Relaxed structures from a DFT study of these cases:
- Cu on Ga's site with added H near the interface of amorphous Al2O3 on amorphous InGaZnO4
- Cu on Ga's site near the interface of amorphous Al2O3 on amorphous InGaZnO4

They can include metastable forms and reference structures, such as a clean host or a free molecule. Learned potentials proposed many of the starting structures, and made any amorphous part.

A periodic cell (Al52CuGa19In20O158Zn20, charge -1, net moment 1 μB), relaxed in r2SCAN:
270
Lattice="11 0 0 0 11 0 0 0 25.6374" pbc="T T T"
Ga 8.316 3.728 0.317
O 7.597 9.484 0.258
O 0.292 9.914 0.266
In 2.589 3.947 0.508
Zn 6.911 0.241 0.66
Zn 3.57 0.526 0.669
O 5.763 7.19 0.766
Ga 5.716 5.296 1.102
O 9.003 5.296 1.105
In 3.611 7.509 1.089
In 9.428 9.086 1.085
O 5.862 3.217 1.202
In 10.968 6.133 1.159
O 1.404 7.71 1.159
O 3.859 5.38 1.34
O 3.099 2.187 1.641
O 9.082 2.636 1.63
Zn 10.984 2.878 1.641
O 3.369 9.809 1.61
O 0.423 0.962 1.766
Zn 1.495 9.631 1.85
O 0.942 4.451 2.177
O 5.843 0.274 2.354
Ga 5.837 2.096 2.593
O 9.659 7.517 2.55
O 8.841 10.556 2.551
O 6.429 5.523 2.902
Zn 8.476 5.78 2.952
Ga 10.412 0.292 3.135
O 4.335 7.686 3.106
Ga 2.876 2 3.433
Zn 8.878 2.832 3.533
O 0.436 9.705 3.505
In 4.32 9.868 3.492
O 1.085 6.694 3.708
O 7.179 2.061 3.87
O 4.624 2.665 3.907
Zn 5.022 4.673 4.001
Ga 1.346 4.853 3.959
Ga 10.764 7.955 3.972
O 2.946 0.346 4.178
In 7.443 10.897 4.203
O 9.382 4.521 4.251
Zn 2.905 7.101 4.269
In 6.085 7.308 4.301
O 1.665 2.984 4.362
O 10.12 1.436 4.545
O 6.078 9.37 4.457
O 3.227 5.168 4.558
Zn 1.631 10.161 5.032
O 7.968 6.888 5.051
O 2.991 8.815 5.121
Ga 5.748 2.392 5.521
Zn 0.114 2.9 5.639
O 6.2 4.201 5.572
O 8.792 10.076 5.617
O 10.705 8.106 5.766
O 0.847 4.87 5.873
O 6.582 0.849 5.979
In 8.346 4.977 5.971
O 5.08 6.795 6.118
In 2.779 4.001 6.319
O 4.137 2.341 6.58
In 9.812 0.509 6.676
Zn 0.354 6.515 6.728
In 8.736 8.222 6.675
O 0.872 10.718 6.73
In 3.907 8.28 6.931
Zn 2.742 0.868 7.063
O 9.719 2.624 7.052
O 1.5 2.501 7.152
Zn 5.734 5.385 7.335
O 4.126 10.372 7.317
O 9.49 6.24 7.372
O 1.804 7.62 7.607
In 6.385 10.797 7.725
O 7.481 4.468 7.816
O 7.022 8.759 7.808
Ga 0.835 9.215 7.847
O 3.969 4.533 8.012
O 8.442 0.406 8.319
Ga 4.372 2.648 8.518
In 8.089 2.575 8.534
O 10.128 8.901 8.474
O 6.074 1.945 8.578
In 0.289 3.048 8.779
Zn 8.647 5.505 9.021
O 4.19 8.288 9.029
O 3.282 1.159 9.064
O 5.853 6.039 9.319
O 1.911 9.73 9.328
Ga 3.849 10.175 9.256
O 10.935 1.08 9.401
In 6.292 8.076 9.649
O 9.524 3.825 9.662
Zn 2.275 7.627 9.651
O 5.635 10.516 9.749
Ga 4.282 5.253 9.802
Zn 1.632 0.532 10.023
O 1.726 3.883 10.025
Ga 9.993 7.916 10.067
O 8.354 7.02 10.192
In 9.344 0.15 10.321
O 4.498 3.429 10.316
O 0.491 6.939 10.397
Zn 6.029 1.37 10.5
O 7.962 1.719 10.612
O 3.148 6.294 10.766
Ga 2.931 2.998 11.242
O 9.705 9.352 11.241
O 2.195 1.379 11.638
In 1.269 5.319 11.603
O 3.421 9.479 11.597
In 9.225 2.97 11.708
O 6.122 8.715 11.664
Zn 7.657 6.346 11.972
Cu 4.439 7.752 12.007
O 5.183 1.274 12.204
O 0.111 3.475 12.324
Zn 5.129 10.354 12.26
O 10.079 0.945 12.411
O 8.239 4.619 12.438
O 2.905 4.207 12.611
O 5.739 6.494 12.719
Ga 0.856 1.299 12.861
Ga 2.165 9.119 12.926
Ga 9.706 8.969 13.059
Zn 4.478 5.048 13.276
O 8.304 7.769 13.262
O 0.469 8.283 13.282
O 3.137 7.62 13.463
Ga 5.948 2.069 13.629
O 0.456 5.582 13.551
Ga 6.52 8.198 13.623
O 7.827 2.184 13.697
O 1.573 10.697 13.725
O 5.918 3.866 13.898
O 6.215 10.05 13.986
Al 0.086 3.936 14.117
Al 7.763 4.089 14.054
O 0.709 2.223 14.417
Al 0.605 6.986 14.522
O 9.577 10.033 14.55
In 9.372 1.156 14.767
O 9.427 3.738 14.861
O 7.472 5.581 15.059
O 4.089 5.69 15.236
Al 3.562 7.479 15.231
O 5.366 1.449 15.317
O 5.7 7.604 15.292
O 3.169 9.313 15.444
O 10.198 7.282 15.531
Al 1.812 10.463 15.463
Al 6.264 10.909 15.532
O 1.925 6.74 15.617
O 3.055 3.339 15.797
Al 5.793 5.746 15.793
O 0.707 4.22 15.93
Al 2.459 5.028 16.028
Al 8.646 6.534 16.037
Al 9.824 9.013 16.01
Al 1.397 2.459 16.122
O 7.868 0.363 16.157
O 2.212 0.901 16.328
Al 4.607 2.743 16.385
O 8.196 8.284 16.36
O 0.468 9.69 16.371
O 10.503 1.876 16.595
Al 9.767 3.572 16.707
O 5.719 4.13 16.722
O 5.596 9.817 16.733
Al 6.498 8.242 16.935
Al 3.942 9.38 17.052
O 8.046 2.868 17.239
O 8.966 5.185 17.176
O 3.957 7.634 17.22
O 6.675 6.384 17.37
Al 7.255 4.417 17.598
Al 7.905 1.191 17.733
O 2.497 5.251 17.804
O 4.288 1.946 17.915
O 2.802 10.188 17.997
O 1.552 2.596 18.051
Al 1.021 9.617 18.113
Al 2.647 1.037 18.207
Al 2.79 6.915 18.358
O 10.326 3.545 18.507
O 1.375 7.942 18.509
O 6.482 0.605 18.591
Al 10.858 1.8 18.644
O 10.221 9.133 18.61
Al 1.195 4.322 18.683
O 6.771 8.538 18.682
O 9.27 0.82 18.797
O 0.851 0.245 18.851
O 0.146 5.751 18.962
Al 7.221 6.842 19.149
Al 9.46 5.075 19.227
O 7.487 4.779 19.323
O 8.966 6.865 19.317
Al 10.723 7.464 19.279
Al 5.12 1.583 19.482
Al 6.337 10.068 19.624
Al 9.413 10.288 19.69
O 4.686 9.349 19.897
O 3.363 0.975 19.95
O 3.471 6.749 19.969
O 5.97 6.439 20.349
O 1.942 4.226 20.355
O 0.439 1.947 20.458
O 5.979 2.888 20.454
O 7.899 10.03 20.502
Al 0.929 0.218 20.741
Al 6.171 4.689 20.801
O 5.66 0.446 20.87
Al 4.889 7.821 20.857
O 2.048 9.784 20.878
Al 3.753 10.492 20.918
O 9.751 4.737 20.96
O 0.108 7.522 21.017
Al 2.956 5.506 21.088
O 10.373 10.435 21.123
Al 1.32 3.004 21.492
O 4.393 4.639 21.697
Al 6.599 1.715 21.814
Al 0.033 5.813 21.811
Al 1.674 8.18 21.805
O 6.193 8.563 21.919
O 3.555 8.161 22.088
O 1.782 6.258 22.166
Al 7.559 9.571 22.179
O 8.269 2.361 22.255
O 7.197 4.891 22.33
Al 8.878 4.207 22.417
O 2.708 2.468 22.532
O 0.996 0.487 22.554
O 0.417 3.959 22.639
O 3.899 10.926 22.746
Al 4.154 3.401 22.94
Al 10.594 10.243 22.9
O 7.021 0.114 23.048
O 9.068 9.08 23.027
O 5.632 2.445 23.14
O 9.789 5.951 23.115
Al 2.491 0.844 23.303
O 0.771 8.873 23.304
Al 4.178 7.922 23.687
Al 5.371 10.804 23.748
Al 6.594 5.777 23.754
O 5.028 6.434 23.794
Al 9.28 7.47 23.799
Al 8.677 1.685 23.865
O 9.998 0.528 24.214
O 9.317 3.532 24.223
Al 0.107 3.918 24.335
O 7.609 7.15 24.291
O 5.311 9.156 24.423
O 4.071 3.484 24.711
O 2.833 8.046 24.805
O 2.161 0.523 24.968
Al 5.726 2.66 25.033
Al 1.06 8.397 25.034
O 6.712 4.593 25.125
O 5.202 0.829 25.22
O 7.508 1.95 25.198
O 1.009 5.133 25.217
O 10.287 7.664 25.258
Al 6.564 8.217 25.26
O 0.593 2.567 25.361
Al 0.456 0.739 25.514

A periodic cell (Al52CuGa19In20O158Zn20, charge -2), relaxed in r2SCAN:
270
Lattice="11 0 0 0 11 0 0 0 25.6374" pbc="T T T"
O 7.587 9.473 0.205
O 0.303 9.911 0.228
Ga 8.303 3.752 0.307
In 2.566 3.935 0.475
Zn 6.95 0.243 0.678
Zn 3.575 0.528 0.684
O 5.716 7.176 0.662
Ga 5.69 5.284 1.082
O 8.95 5.335 1.09
In 3.574 7.496 1.088
O 1.386 7.706 1.124
In 9.423 9.082 1.054
O 5.843 3.212 1.171
In 10.938 6.137 1.175
O 3.834 5.372 1.28
O 3.069 2.199 1.62
O 9.088 2.665 1.597
Zn 10.99 2.88 1.641
O 3.353 9.778 1.558
O 0.398 0.959 1.728
Zn 1.478 9.627 1.854
O 0.918 4.468 2.174
O 5.794 0.277 2.304
O 8.799 10.587 2.447
O 9.645 7.529 2.535
Ga 5.811 2.098 2.579
O 6.373 5.524 2.867
Zn 8.424 5.809 2.968
Ga 10.375 0.277 3.089
O 4.259 7.662 3.099
Ga 2.827 2.009 3.419
Zn 8.854 2.852 3.51
O 0.404 9.708 3.499
In 4.263 9.847 3.473
O 1.065 6.719 3.71
O 7.182 2.029 3.807
O 4.582 2.639 3.881
O 2.855 0.312 4.047
Zn 4.977 4.654 3.996
Ga 1.326 4.868 3.969
Ga 10.729 7.964 3.987
In 7.377 10.892 4.146
O 9.323 4.539 4.243
O 1.609 2.985 4.343
In 5.995 7.287 4.321
Zn 2.879 7.105 4.363
O 6.041 9.345 4.372
O 10.098 1.443 4.475
O 3.187 5.156 4.552
O 7.89 6.863 5.019
Zn 1.614 10.196 5.068
O 2.981 8.848 5.159
Ga 5.631 2.367 5.548
O 6.146 4.161 5.524
O 8.763 10.032 5.474
Zn 0.081 2.929 5.655
O 10.611 8.081 5.777
O 6.446 0.791 5.91
O 0.811 4.884 5.874
In 8.255 4.948 5.972
O 4.98 6.832 6.131
In 2.733 3.984 6.364
In 9.745 0.52 6.504
O 4.052 2.263 6.583
In 8.629 8.223 6.644
O 0.778 10.704 6.735
Zn 0.264 6.507 6.76
O 9.632 2.617 6.971
In 3.843 8.319 7.026
O 1.41 2.475 7.165
Zn 2.675 0.883 7.271
Zn 5.594 5.407 7.393
O 9.377 6.26 7.382
O 4.026 10.387 7.482
O 1.716 7.654 7.618
In 6.207 10.805 7.721
O 7.376 4.423 7.788
O 6.96 8.793 7.821
Ga 0.773 9.253 7.924
O 3.948 4.488 7.952
O 8.345 0.394 8.107
In 8.035 2.537 8.489
O 6.022 1.885 8.588
Ga 4.355 2.738 8.56
O 10.041 8.998 8.579
In 0.221 3.021 8.825
Zn 8.484 5.497 9.024
O 4.135 8.293 9.126
O 3.261 1.24 9.223
O 5.903 6.11 9.24
O 1.829 9.752 9.384
O 10.853 1.077 9.509
O 9.398 3.778 9.611
Zn 2.283 7.495 9.617
Ga 3.769 10.135 9.559
In 6.25 8.126 9.727
O 5.653 10.431 9.844
In 9.248 10.883 9.943
O 1.718 3.823 9.963
Ga 9.98 7.869 10.127
Zn 1.542 0.499 10.169
O 8.332 7.017 10.226
O 4.6 3.434 10.351
Ga 4.721 5.341 10.423
O 0.474 6.896 10.358
Zn 6.036 1.338 10.532
O 8.014 1.502 10.57
O 3.132 6.223 10.734
Ga 2.943 2.949 11.13
O 9.688 9.36 11.264
In 1.36 5.311 11.556
O 3.368 9.785 11.625
O 2.105 1.432 11.7
In 9.189 2.826 11.677
O 6.108 8.569 11.861
O 5.622 5.832 12.009
Zn 7.59 6.242 11.96
O 10.963 3.712 12.142
O 5.249 1.253 12.257
Cu 4.49 7.569 12.33
Zn 5.112 10.316 12.34
O 8.202 4.503 12.429
O 2.92 4.114 12.539
O 10.13 1.132 12.797
Ga 0.952 1.338 13.083
Ga 9.783 8.921 13.064
Ga 2.348 9.237 13.129
Zn 4.426 4.907 13.34
O 8.346 7.691 13.264
O 0.549 8.35 13.288
O 3.017 7.478 13.476
O 0.734 5.58 13.638
Ga 5.953 2.053 13.7
Ga 6.696 8.408 13.705
O 7.812 2.199 13.842
Al 0.015 4.025 13.877
O 1.539 10.787 13.891
O 5.901 3.846 14.053
Al 7.776 4.062 14.076
O 6.311 10.183 14.05
O 0.978 2.634 14.364
Al 0.81 7.054 14.493
O 9.505 9.934 14.566
In 9.327 1.05 14.798
O 9.511 3.932 14.849
O 7.484 5.576 15.058
O 3.22 9.334 15.084
O 5.805 7.628 15.239
O 4.133 5.766 15.253
Al 3.619 7.582 15.265
O 5.334 1.451 15.385
O 10.31 7.243 15.456
Al 1.987 10.461 15.604
Al 6.215 10.929 15.644
O 3.085 3.439 15.843
Al 5.827 5.745 15.806
O 1.986 6.828 15.771
Al 8.778 6.466 15.927
Al 9.905 8.943 15.981
Al 1.416 2.564 16.109
Al 2.502 5.106 16.082
O 7.849 0.318 16.229
O 2.241 1.021 16.298
O 10.534 1.901 16.45
Al 4.617 2.788 16.397
O 0.725 4.293 16.406
O 8.298 8.184 16.377
O 0.513 9.671 16.356
Al 9.858 3.614 16.672
O 5.733 4.147 16.767
O 5.606 9.761 16.802
Al 6.601 8.22 16.916
O 8.073 2.859 17.206
O 8.964 5.196 17.186
O 3.98 7.704 17.268
O 6.626 6.398 17.4
Al 7.29 4.399 17.581
O 2.766 10.199 17.72
Al 7.92 1.199 17.758
Al 4.232 9.339 17.811
O 4.313 1.955 17.918
O 2.628 5.255 17.861
Al 2.655 1.068 18.139
O 1.555 2.559 18.103
Al 1.011 9.602 18.076
Al 2.776 6.921 18.319
O 10.297 3.512 18.522
Al 1.148 4.354 18.456
O 6.513 0.571 18.646
O 1.406 7.973 18.574
O 10.222 9.109 18.581
Al 10.905 1.815 18.683
O 6.81 8.53 18.708
O 9.334 0.841 18.759
O 0.873 0.209 18.852
O 0.124 5.778 18.85
Al 7.231 6.808 19.14
Al 9.477 5.062 19.209
O 7.486 4.754 19.318
Al 10.714 7.457 19.274
O 8.962 6.847 19.38
Al 5.138 1.537 19.457
O 4.592 9.366 19.618
Al 9.503 10.323 19.65
Al 6.414 9.996 19.766
O 3.363 0.911 19.889
O 3.488 6.784 19.943
O 1.862 4.285 20.285
O 6.008 2.819 20.449
O 5.979 6.413 20.353
O 0.448 1.914 20.483
O 8.014 10.206 20.513
Al 0.988 0.201 20.732
Al 4.87 7.786 20.736
Al 6.18 4.642 20.76
O 5.591 0.37 20.873
O 9.797 4.713 20.942
O 2.095 9.769 20.856
Al 3.785 10.492 20.933
Al 2.959 5.483 21.003
O 0.14 7.479 21.003
O 10.455 10.375 21.096
Al 1.324 3.046 21.428
O 6.222 8.794 21.466
O 4.388 4.585 21.603
Al 6.609 1.672 21.808
Al 0.09 5.784 21.802
Al 1.696 8.174 21.766
O 3.642 8.257 22.014
O 1.865 6.283 22.145
Al 7.611 9.63 22.13
O 8.279 2.343 22.241
O 7.206 4.861 22.291
Al 8.888 4.198 22.377
O 2.706 2.466 22.466
O 1.022 0.448 22.553
O 0.477 3.993 22.632
O 3.89 10.947 22.752
Al 4.154 3.386 22.89
Al 10.627 10.235 22.878
O 7.003 0.109 23.012
O 9.071 9.077 22.993
O 5.627 2.421 23.114
O 9.812 5.944 23.086
Al 2.491 0.873 23.301
O 0.78 8.843 23.275
O 5.039 6.426 23.61
Al 4.157 7.894 23.637
Al 6.593 5.748 23.705
Al 5.364 10.818 23.737
Al 9.291 7.461 23.759
Al 8.712 1.72 23.864
O 10.008 0.531 24.187
O 9.325 3.545 24.19
O 7.593 7.153 24.194
Al 0.109 3.942 24.319
O 5.369 9.114 24.254
O 4.058 3.474 24.662
O 2.838 8.025 24.765
O 2.173 0.554 24.965
Al 5.718 2.647 25.01
Al 1.056 8.384 25.013
O 6.695 4.591 25.088
O 5.206 0.813 25.21
O 7.512 1.954 25.172
O 0.989 5.157 25.214
O 10.268 7.665 25.23
Al 6.568 8.209 25.204
O 0.593 2.582 25.335
Al 0.462 0.744 25.499

A periodic cell (Al52CuGa19In20O158Zn20, charge -1, net moment 1 μB), relaxed in r2SCAN:
270
Lattice="11 0 0 0 11 0 0 0 25.6374" pbc="T T T"
O 7.589 9.485 0.243
Ga 8.283 3.741 0.311
O 0.288 9.914 0.256
In 2.57 3.933 0.503
Zn 6.873 0.244 0.606
Zn 3.619 0.505 0.689
O 5.709 7.179 0.658
Ga 5.694 5.291 1.096
O 8.961 5.323 1.068
In 3.572 7.498 1.1
O 1.383 7.697 1.127
In 9.419 9.077 1.114
O 5.884 3.224 1.181
In 10.948 6.123 1.161
O 3.838 5.376 1.32
O 3.36 9.737 1.547
O 3.091 2.191 1.612
O 9.057 2.647 1.597
Zn 10.961 2.867 1.658
O 0.418 0.954 1.752
Zn 1.494 9.618 1.853
O 5.619 0.307 2.132
O 0.91 4.446 2.189
Ga 5.807 2.066 2.562
O 9.696 7.485 2.559
O 8.865 10.496 2.614
O 6.397 5.542 2.883
Zn 8.449 5.766 2.937
Ga 10.445 0.266 3.146
O 4.337 7.687 3.114
Ga 2.874 1.972 3.406
In 4.39 9.869 3.412
Zn 8.829 2.79 3.515
O 0.472 9.677 3.529
O 1.159 6.68 3.733
O 7.146 1.927 3.83
O 4.615 2.631 3.89
Zn 5.009 4.653 4.008
Ga 1.354 4.818 3.98
Ga 10.816 7.914 3.989
O 2.951 0.279 4.053
O 9.275 4.501 4.224
O 1.658 2.925 4.347
In 6.085 7.338 4.309
O 6.196 9.413 4.317
Zn 2.971 7.08 4.387
In 7.627 10.902 4.413
O 10.059 1.453 4.465
O 3.214 5.115 4.589
Zn 1.718 10.127 5.035
O 7.946 6.887 5.073
O 3.096 8.81 5.215
Ga 5.702 2.309 5.524
O 6.17 4.126 5.54
Zn 0.092 2.722 5.634
O 10.708 8.006 5.785
O 8.927 10.089 5.819
O 0.79 4.755 5.862
In 8.274 4.949 5.96
O 6.612 0.833 6.081
O 5.052 6.772 6.086
In 2.747 3.889 6.337
O 4.101 2.185 6.565
Zn 0.311 6.392 6.727
In 8.727 8.17 6.717
O 0.982 10.596 6.77
In 9.942 0.342 7.119
O 9.707 2.47 7.113
In 3.968 8.237 7.055
Zn 2.751 0.742 7.214
O 1.462 2.384 7.159
Zn 5.621 5.291 7.296
O 9.429 6.178 7.391
O 1.837 7.459 7.607
O 4.167 10.286 7.557
O 7.428 4.354 7.782
O 6.964 8.711 7.817
Ga 0.891 9.051 7.83
In 6.313 10.747 7.839
O 3.964 4.404 7.985
O 10.145 8.848 8.437
O 8.336 0.31 8.506
In 8.02 2.497 8.541
Ga 4.33 2.608 8.519
O 6.004 1.818 8.653
In 0.219 2.993 8.758
Zn 8.501 5.474 9.014
O 5.909 6.04 9.145
O 3.26 1.123 9.171
O 4.169 8.18 9.189
O 10.847 0.934 9.264
O 1.865 9.596 9.352
O 9.449 3.796 9.646
Zn 2.262 7.43 9.631
Ga 3.808 10.034 9.595
In 6.284 8.053 9.71
Zn 1.545 0.399 9.997
O 1.633 3.845 9.979
O 5.7 10.315 9.993
Ga 9.979 7.902 10.058
Ga 4.681 5.188 10.197
O 8.306 7.039 10.198
O 4.511 3.317 10.347
O 0.447 6.874 10.375
In 9.278 0.189 10.471
Zn 5.95 1.379 10.58
O 7.884 1.766 10.687
O 3.143 6.14 10.788
Ga 2.845 2.939 11.129
O 9.681 9.328 11.247
O 2.002 1.389 11.547
In 1.227 5.267 11.589
O 3.376 9.778 11.577
In 9.159 3.045 11.702
O 5.573 5.69 11.84
Zn 7.537 6.347 11.964
Cu 4.358 7.176 11.976
O 5.914 8.343 12.072
O 5.21 1.199 12.306
O 0.001 3.591 12.328
Zn 5.137 10.25 12.287
O 10.039 0.981 12.402
O 8.217 4.674 12.503
O 2.812 4.052 12.587
Ga 0.821 1.302 12.894
Ga 9.804 8.941 13.059
Ga 2.356 9.261 13.083
Zn 4.408 4.765 13.297
O 8.343 7.755 13.272
O 0.557 8.357 13.297
O 3.164 7.595 13.372
O 0.566 5.632 13.581
Ga 6.011 1.994 13.695
O 7.877 2.213 13.787
Ga 6.714 8.442 13.801
O 1.502 10.803 13.779
O 5.92 3.803 14.001
Al 0.045 4.024 14.113
Al 7.752 4.106 14.097
O 6.347 10.221 14.066
O 0.628 2.31 14.396
Al 0.7 7.064 14.505
O 9.526 10.013 14.54
In 9.381 1.117 14.802
O 9.411 3.905 14.907
O 7.428 5.629 15.056
O 3.16 9.361 15.069
O 4.113 5.757 15.17
Al 3.61 7.612 15.19
O 5.734 7.654 15.24
O 5.377 1.473 15.397
O 10.252 7.3 15.507
Al 1.916 10.498 15.505
O 1.985 6.832 15.65
O 3.065 3.409 15.746
Al 6.237 10.948 15.672
Al 5.774 5.785 15.807
O 0.718 4.288 15.935
Al 8.708 6.521 15.949
Al 2.47 5.093 15.978
Al 9.852 9.02 16
Al 1.379 2.541 16.068
O 7.877 0.359 16.236
O 2.206 1.014 16.28
O 8.217 8.256 16.329
O 0.479 9.729 16.326
Al 4.597 2.797 16.37
O 10.478 1.931 16.58
Al 9.729 3.614 16.708
O 5.688 4.184 16.747
O 5.572 9.781 16.798
Al 6.543 8.245 16.936
O 8.925 5.237 17.189
O 3.945 7.705 17.242
O 8.015 2.905 17.257
O 6.601 6.423 17.398
Al 7.227 4.458 17.603
Al 7.892 1.228 17.778
O 2.502 5.258 17.769
Al 4.19 9.346 17.802
O 2.75 10.231 17.752
O 4.28 1.99 17.898
O 1.537 2.641 18.024
Al 1.004 9.649 18.042
Al 2.629 1.092 18.12
Al 2.727 6.919 18.281
O 10.319 3.591 18.492
O 1.372 8.001 18.514
O 10.197 9.16 18.542
O 6.474 0.591 18.625
Al 10.869 1.846 18.613
Al 1.169 4.361 18.627
O 6.775 8.549 18.71
O 0.851 0.264 18.811
O 9.295 0.894 18.791
O 0.133 5.809 18.884
Al 9.462 5.118 19.211
Al 7.213 6.84 19.163
O 7.469 4.815 19.328
Al 10.708 7.506 19.26
Al 5.111 1.576 19.444
O 8.954 6.897 19.35
O 4.56 9.386 19.61
Al 9.48 10.359 19.644
Al 6.379 10.022 19.769
O 3.328 0.965 19.875
O 3.451 6.777 19.903
O 1.893 4.281 20.321
O 0.45 1.97 20.429
O 5.996 2.857 20.426
O 5.947 6.444 20.358
O 7.99 10.214 20.496
Al 0.971 0.25 20.704
Al 4.833 7.815 20.724
Al 6.158 4.675 20.783
O 2.072 9.804 20.835
O 5.562 0.409 20.853
O 9.78 4.753 20.935
Al 3.754 10.538 20.904
Al 2.953 5.524 21.035
O 0.122 7.532 20.991
O 10.442 10.417 21.08
Al 1.31 3.04 21.465
O 6.186 8.832 21.456
O 4.376 4.618 21.616
Al 6.599 1.707 21.798
Al 0.055 5.832 21.806
Al 1.671 8.217 21.77
O 3.606 8.241 22.006
O 1.823 6.307 22.142
Al 7.595 9.646 22.118
O 8.275 2.367 22.232
O 7.202 4.891 22.292
Al 8.886 4.224 22.384
O 1.009 0.511 22.524
O 2.7 2.493 22.497
O 0.437 4.001 22.632
O 3.862 10.951 22.721
Al 4.145 3.422 22.91
Al 10.615 10.275 22.868
O 6.981 0.13 22.98
O 9.058 9.101 22.979
O 5.626 2.475 23.094
O 9.788 5.982 23.081
Al 2.48 0.883 23.309
O 0.771 8.891 23.278
O 5.028 6.439 23.604
Al 4.141 7.904 23.637
Al 6.586 5.771 23.714
Al 5.343 10.822 23.691
Al 9.274 7.494 23.771
Al 8.716 1.741 23.855
O 10.006 0.543 24.179
O 9.32 3.557 24.193
O 7.579 7.182 24.2
O 5.361 9.129 24.25
Al 0.108 3.927 24.331
O 4.062 3.507 24.679
O 2.823 8.03 24.763
O 2.173 0.537 24.97
Al 5.718 2.675 24.996
Al 1.045 8.401 25.019
O 5.182 0.845 25.132
O 6.688 4.605 25.085
O 7.501 1.96 25.15
O 1 5.141 25.214
O 10.258 7.682 25.238
Al 6.56 8.232 25.217
O 0.581 2.57 25.351
Al 0.469 0.738 25.521
